Relaxed crystal structures

LaZn3P3 (P63/mmc), relaxed in r2SCAN:
{"group": "P6_3/mmc", "cell": {"a": 4.048, "c": 20.194}, "sites": [["La", "2a", 0, 0, 0], ["Zn", "2c", "1/3", "2/3", 0.25], ["Zn", "4f", "1/3", "2/3", 0.6314], ["P", "2d", "1/3", "2/3", 0.75], ["P", "4f", "1/3", "2/3", 0.09]]}

LaCd3P3 (P63/mmc), relaxed in r2SCAN:
{"group": "P6_3/mmc", "cell": {"a": 4.313, "c": 21.196}, "sites": [["La", "2a", 0, 0, 0], ["Cd", "2c", "1/3", "2/3", 0.25], ["Cd", "4f", "1/3", "2/3", 0.6277], ["P", "2d", "1/3", "2/3", 0.75], ["P", "4f", "1/3", "2/3", 0.0795]]}

K2NaLaP2 (Ibam), relaxed in r2SCAN:
{"group": "Ibam", "cell": {"a": 7.238, "b": 14.773, "c": 7.315}, "sites": [["La", "4a", 0, 0, 0.25], ["Na", "4b", 0.5, 0, 0.25], ["P", "8j", 0.2385, 0.0969, 0], ["K", "8j", 0.1738, 0.3129, 0]]}

Cs2NaLaP2 (Ibam), relaxed in r2SCAN:
{"group": "Ibam", "cell": {"a": 7.308, "b": 16.041, "c": 7.425}, "sites": [["La", "4a", 0, 0, 0.25], ["Na", "4b", 0.5, 0, 0.25], ["P", "8j", 0.2322, 0.0902, 0], ["Cs", "8j", 0.2003, 0.3163, 0]]}

Cs4LaTaP4 (I222), relaxed in r2SCAN:
{"group": "I222", "cell": {"a": 7.725, "b": 14.194, "c": 7.312}, "sites": [["La", "2a", 0, 0, 0], ["Ta", "2c", 0, 0, 0.5], ["P", "8k", 0.1719, 0.0932, 0.2951], ["Cs", "8k", 0.1344, 0.3461, 0.247]]}

Cs2KLaP2 (Ibam), relaxed in r2SCAN:
{"group": "Ibam", "cell": {"a": 7.726, "b": 16.057, "c": 7.637}, "sites": [["La", "4a", 0, 0, 0.25], ["K", "4b", 0.5, 0, 0.25], ["P", "8j", 0.2075, 0.0938, 0], ["Cs", "8j", 0.2198, 0.3138, 0]]}

Rb2NaLaP2 (Ibam), relaxed in r2SCAN:
{"group": "Ibam", "cell": {"a": 7.263, "b": 15.35, "c": 7.372}, "sites": [["La", "4a", 0, 0, 0.25], ["Na", "4b", 0.5, 0, 0.25], ["P", "8j", 0.2349, 0.094, 0], ["Rb", "8j", 0.1912, 0.3157, 0]]}

Cs2NaLaP2 (P-4m2), relaxed in r2SCAN:
{"group": "P-4m2", "cell": {"a": 5.043, "c": 8.187}, "sites": [["La", "1a", 0, 0, 0], ["Na", "1b", 0.5, 0.5, 0], ["P", "2g", 0, 0.5, 0.1805], ["Cs", "2g", 0, 0.5, 0.6302]]}

Cs2NaLaP2 (P42/nmc), relaxed in r2SCAN:
{"group": "P4_2/nmc", "origin": 1, "cell": {"a": 5.041, "c": 16.391}, "sites": [["La", "2a", 0, 0, 0], ["Na", "2b", 0, 0, 0.5], ["P", "4d", 0, 0.5, 0.0903], ["Cs", "4d", 0, 0.5, 0.3149]]}

Cs2NaLaP2 (P21/m), relaxed in r2SCAN:
{"group": "P2_1/m", "cell": {"a": 10.28, "b": 5.136, "c": 8.148, "beta": 89.33}, "sites": [["La", "2e", 0.1437, 0.75, -0.0048], ["Na", "2e", 0.3931, 0.25, -0.0059], ["P", "2e", 0.1149, 0.25, 0.1683], ["P", "2e", 0.369, 0.75, 0.804], ["Cs", "2e", 0.1417, 0.25, 0.6155], ["Cs", "2e", 0.3948, 0.75, 0.3531]]}
